Relaxed structures from a DFT study of Cr on Ni's site in NiAl (Pm-3m)

They can include metastable forms and reference structures, such as a clean host or a free molecule. Learned potentials proposed many of the starting structures, and made any amorphous part.

A periodic cell (Al64CrNi63, net moment 2.7 μB), relaxed in PBEsol:
128
Lattice="11.4477 0 0 0 11.4477 0 0 0 11.4477" pbc="T T T"
Cr 0 0 0
Ni 2.822 0 0
Ni 5.724 0 0
Ni 8.625 0 0
Ni 0 2.822 0
Ni 2.875 2.875 0
Ni 5.724 2.87 0
Ni 8.573 2.875 0
Ni 0 5.724 0
Ni 2.87 5.724 0
Ni 5.724 5.724 0
Ni 8.577 5.724 0
Ni 0 8.625 0
Ni 2.875 8.573 0
Ni 5.724 8.577 0
Ni 8.573 8.573 0
Al 4.298 1.429 1.429
Al 7.15 1.429 1.429
Al 1.429 4.298 1.429
Al 4.295 4.295 1.434
Al 7.153 4.295 1.434
Al 10.018 4.298 1.429
Al 1.429 7.15 1.429
Al 10.018 7.15 1.429
Al 4.295 7.153 1.434
Al 7.153 7.153 1.434
Al 4.298 10.018 1.429
Al 7.15 10.018 1.429
Al 1.462 1.462 1.462
Al 9.986 1.462 1.462
Al 1.462 9.986 1.462
Al 9.986 9.986 1.462
Ni 0 0 2.822
Ni 2.875 0 2.875
Ni 5.724 0 2.87
Ni 8.573 0 2.875
Ni 0 2.875 2.875
Ni 2.869 2.869 2.869
Ni 5.724 2.862 2.862
Ni 8.579 2.869 2.869
Ni 0 5.724 2.87
Ni 2.862 5.724 2.862
Ni 5.724 5.724 2.867
Ni 8.585 5.724 2.862
Ni 0 8.573 2.875
Ni 2.869 8.579 2.869
Ni 5.724 8.585 2.862
Ni 8.579 8.579 2.869
Al 1.429 1.429 4.298
Al 4.295 1.434 4.295
Al 7.153 1.434 4.295
Al 10.018 1.429 4.298
Al 1.434 4.295 4.295
Al 4.295 4.295 4.295
Al 7.153 4.295 4.295
Al 10.013 4.295 4.295
Al 1.434 7.153 4.295
Al 4.295 7.153 4.295
Al 7.153 7.153 4.295
Al 10.013 7.153 4.295
Al 1.429 10.018 4.298
Al 4.295 10.013 4.295
Al 7.153 10.013 4.295
Al 10.018 10.018 4.298
Ni 0 0 5.724
Ni 2.87 0 5.724
Ni 5.724 0 5.724
Ni 8.577 0 5.724
Ni 0 2.87 5.724
Ni 2.862 2.862 5.724
Ni 5.724 2.867 5.724
Ni 8.585 2.862 5.724
Ni 0 5.724 5.724
Ni 2.867 5.724 5.724
Ni 5.724 5.724 5.724
Ni 8.581 5.724 5.724
Ni 0 8.577 5.724
Ni 2.862 8.585 5.724
Ni 5.724 8.581 5.724
Ni 8.585 8.585 5.724
Al 1.429 1.429 7.15
Al 10.018 1.429 7.15
Al 1.429 10.018 7.15
Al 10.018 10.018 7.15
Al 4.295 1.434 7.153
Al 7.153 1.434 7.153
Al 1.434 4.295 7.153
Al 4.295 4.295 7.153
Al 7.153 4.295 7.153
Al 10.013 4.295 7.153
Al 1.434 7.153 7.153
Al 4.295 7.153 7.153
Al 7.153 7.153 7.153
Al 10.013 7.153 7.153
Al 4.295 10.013 7.153
Al 7.153 10.013 7.153
Ni 0 0 8.625
Ni 2.875 0 8.573
Ni 5.724 0 8.577
Ni 8.573 0 8.573
Ni 0 2.875 8.573
Ni 2.869 2.869 8.579
Ni 5.724 2.862 8.585
Ni 8.579 2.869 8.579
Ni 0 5.724 8.577
Ni 2.862 5.724 8.585
Ni 5.724 5.724 8.581
Ni 8.585 5.724 8.585
Ni 0 8.573 8.573
Ni 2.869 8.579 8.579
Ni 5.724 8.585 8.585
Ni 8.579 8.579 8.579
Al 4.298 1.429 10.018
Al 7.15 1.429 10.018
Al 1.462 1.462 9.986
Al 9.986 1.462 9.986
Al 1.429 4.298 10.018
Al 4.295 4.295 10.013
Al 7.153 4.295 10.013
Al 10.018 4.298 10.018
Al 1.429 7.15 10.018
Al 10.018 7.15 10.018
Al 4.295 7.153 10.013
Al 7.153 7.153 10.013
Al 1.462 9.986 9.986
Al 4.298 10.018 10.018
Al 7.15 10.018 10.018
Al 9.986 9.986 9.986

A periodic cell (Al64CrNi63, net moment 3.9 μB), relaxed in r2SCAN:
128
Lattice="11.4544 0 0 0 11.4544 0 0 0 11.4544" pbc="T T T"
Cr 0 0 0
Ni 2.81 0 0
Ni 5.727 0 0
Ni 8.645 0 0
Ni 0 2.81 0
Ni 2.877 2.877 0
Ni 5.727 2.866 0
Ni 8.577 2.877 0
Ni 0 5.727 0
Ni 2.866 5.727 0
Ni 5.727 5.727 0
Ni 8.588 5.727 0
Ni 0 8.645 0
Ni 2.877 8.577 0
Ni 5.727 8.588 0
Ni 8.577 8.577 0
Al 4.3 1.431 1.431
Al 7.154 1.431 1.431
Al 1.431 4.3 1.431
Al 4.299 4.299 1.433
Al 7.156 4.299 1.433
Al 10.023 4.3 1.431
Al 1.431 7.154 1.431
Al 4.299 7.156 1.433
Al 7.156 7.156 1.433
Al 10.023 7.154 1.431
Al 4.3 10.023 1.431
Al 7.154 10.023 1.431
Al 1.482 1.482 1.482
Al 9.972 1.482 1.482
Al 1.482 9.972 1.482
Al 9.972 9.972 1.482
Ni 0 0 2.81
Ni 2.877 0 2.877
Ni 5.727 0 2.866
Ni 8.577 0 2.877
Ni 0 2.877 2.877
Ni 2.883 2.883 2.883
Ni 5.727 2.867 2.867
Ni 8.571 2.883 2.883
Ni 0 5.727 2.866
Ni 2.867 5.727 2.867
Ni 5.727 5.727 2.866
Ni 8.588 5.727 2.867
Ni 0 8.577 2.877
Ni 2.883 8.571 2.883
Ni 5.727 8.588 2.867
Ni 8.571 8.571 2.883
Al 1.431 1.431 4.3
Al 4.299 1.433 4.299
Al 7.156 1.433 4.299
Al 10.023 1.431 4.3
Al 1.433 4.299 4.299
Al 4.3 4.3 4.3
Al 7.154 4.3 4.3
Al 10.021 4.299 4.299
Al 1.433 7.156 4.299
Al 4.3 7.154 4.3
Al 7.154 7.154 4.3
Al 10.021 7.156 4.299
Al 1.431 10.023 4.3
Al 4.299 10.021 4.299
Al 7.156 10.021 4.299
Al 10.023 10.023 4.3
Ni 0 0 5.727
Ni 2.866 0 5.727
Ni 5.727 0 5.727
Ni 8.588 0 5.727
Ni 0 2.866 5.727
Ni 2.867 2.867 5.727
Ni 5.727 2.866 5.727
Ni 8.588 2.867 5.727
Ni 0 5.727 5.727
Ni 2.866 5.727 5.727
Ni 5.727 5.727 5.727
Ni 8.589 5.727 5.727
Ni 0 8.588 5.727
Ni 2.867 8.588 5.727
Ni 5.727 8.589 5.727
Ni 8.588 8.588 5.727
Al 1.431 1.431 7.154
Al 4.299 1.433 7.156
Al 7.156 1.433 7.156
Al 10.023 1.431 7.154
Al 1.433 4.299 7.156
Al 4.3 4.3 7.154
Al 7.154 4.3 7.154
Al 10.021 4.299 7.156
Al 1.433 7.156 7.156
Al 4.3 7.154 7.154
Al 7.154 7.154 7.154
Al 10.021 7.156 7.156
Al 1.431 10.023 7.154
Al 4.299 10.021 7.156
Al 7.156 10.021 7.156
Al 10.023 10.023 7.154
Ni 0 0 8.645
Ni 2.877 0 8.577
Ni 5.727 0 8.588
Ni 8.577 0 8.577
Ni 0 2.877 8.577
Ni 2.883 2.883 8.571
Ni 5.727 2.867 8.588
Ni 8.571 2.883 8.571
Ni 0 5.727 8.588
Ni 2.867 5.727 8.588
Ni 5.727 5.727 8.589
Ni 8.588 5.727 8.588
Ni 0 8.577 8.577
Ni 2.883 8.571 8.571
Ni 5.727 8.588 8.588
Ni 8.571 8.571 8.571
Al 4.3 1.431 10.023
Al 7.154 1.431 10.023
Al 1.482 1.482 9.972
Al 9.972 1.482 9.972
Al 1.431 4.3 10.023
Al 4.299 4.299 10.021
Al 7.156 4.299 10.021
Al 10.023 4.3 10.023
Al 1.431 7.154 10.023
Al 4.299 7.156 10.021
Al 7.156 7.156 10.021
Al 10.023 7.154 10.023
Al 1.482 9.972 9.972
Al 4.3 10.023 10.023
Al 7.154 10.023 10.023
Al 9.972 9.972 9.972

A periodic cell (Al64CrNi63, net moment 3.3 μB), relaxed in RPBE:
128
Lattice="11.6656 0 0 0 11.6656 0 0 0 11.6656" pbc="T T T"
Cr 0 0 0
Ni 2.858 0 0
Ni 5.833 0 0
Ni 8.807 0 0
Ni 0 2.858 0
Ni 2.931 2.931 0
Ni 5.833 2.921 0
Ni 8.735 2.931 0
Ni 0 5.833 0
Ni 2.921 5.833 0
Ni 5.833 5.833 0
Ni 8.745 5.833 0
Ni 2.931 8.735 0
Ni 5.833 8.745 0
Ni 8.735 8.735 0
Ni 0 8.807 0
Al 1.501 1.501 1.501
Al 4.379 1.456 1.456
Al 7.287 1.456 1.456
Al 10.164 1.501 1.501
Al 1.456 4.379 1.456
Al 4.378 4.378 1.461
Al 7.288 4.378 1.461
Al 10.209 4.379 1.456
Al 1.456 7.287 1.456
Al 4.378 7.288 1.461
Al 7.288 7.288 1.461
Al 10.209 7.287 1.456
Al 1.501 10.164 1.501
Al 4.379 10.209 1.456
Al 7.287 10.209 1.456
Al 10.164 10.164 1.501
Ni 0 0 2.858
Ni 2.931 0 2.931
Ni 5.833 0 2.921
Ni 8.735 0 2.931
Ni 0 2.931 2.931
Ni 2.93 2.93 2.93
Ni 5.833 2.918 2.918
Ni 8.735 2.93 2.93
Ni 0 5.833 2.921
Ni 2.918 5.833 2.918
Ni 5.833 5.833 2.921
Ni 8.748 5.833 2.918
Ni 0 8.735 2.931
Ni 2.93 8.735 2.93
Ni 5.833 8.748 2.918
Ni 8.735 8.735 2.93
Al 1.456 1.456 4.379
Al 4.378 1.461 4.378
Al 7.288 1.461 4.378
Al 10.209 1.456 4.379
Al 1.461 4.378 4.378
Al 4.378 4.378 4.378
Al 7.288 4.378 4.378
Al 10.205 4.378 4.378
Al 1.461 7.288 4.378
Al 4.378 7.288 4.378
Al 7.288 7.288 4.378
Al 10.205 7.288 4.378
Al 1.456 10.209 4.379
Al 4.378 10.205 4.378
Al 7.288 10.205 4.378
Al 10.209 10.209 4.379
Ni 0 0 5.833
Ni 2.921 0 5.833
Ni 5.833 0 5.833
Ni 8.745 0 5.833
Ni 0 2.921 5.833
Ni 2.918 2.918 5.833
Ni 5.833 2.921 5.833
Ni 8.748 2.918 5.833
Ni 0 5.833 5.833
Ni 2.921 5.833 5.833
Ni 5.833 5.833 5.833
Ni 8.745 5.833 5.833
Ni 0 8.745 5.833
Ni 2.918 8.748 5.833
Ni 5.833 8.745 5.833
Ni 8.748 8.748 5.833
Al 1.456 1.456 7.287
Al 4.378 1.461 7.288
Al 7.288 1.461 7.288
Al 10.209 1.456 7.287
Al 1.461 4.378 7.288
Al 4.378 4.378 7.288
Al 7.288 4.378 7.288
Al 10.205 4.378 7.288
Al 1.461 7.288 7.288
Al 4.378 7.288 7.288
Al 7.288 7.288 7.288
Al 10.205 7.288 7.288
Al 1.456 10.209 7.287
Al 4.378 10.205 7.288
Al 7.288 10.205 7.288
Al 10.209 10.209 7.287
Ni 2.931 0 8.735
Ni 5.833 0 8.745
Ni 8.735 0 8.735
Ni 0 2.931 8.735
Ni 2.93 2.93 8.735
Ni 5.833 2.918 8.748
Ni 8.735 2.93 8.735
Ni 0 5.833 8.745
Ni 2.918 5.833 8.748
Ni 5.833 5.833 8.745
Ni 8.748 5.833 8.748
Ni 0 8.735 8.735
Ni 2.93 8.735 8.735
Ni 5.833 8.748 8.748
Ni 8.735 8.735 8.735
Ni 0 0 8.807
Al 1.501 1.501 10.164
Al 4.379 1.456 10.209
Al 7.287 1.456 10.209
Al 10.164 1.501 10.164
Al 1.456 4.379 10.209
Al 4.378 4.378 10.205
Al 7.288 4.378 10.205
Al 10.209 4.379 10.209
Al 1.456 7.287 10.209
Al 4.378 7.288 10.205
Al 7.288 7.288 10.205
Al 10.209 7.287 10.209
Al 1.501 10.164 10.164
Al 4.379 10.209 10.209
Al 7.287 10.209 10.209
Al 10.164 10.164 10.164
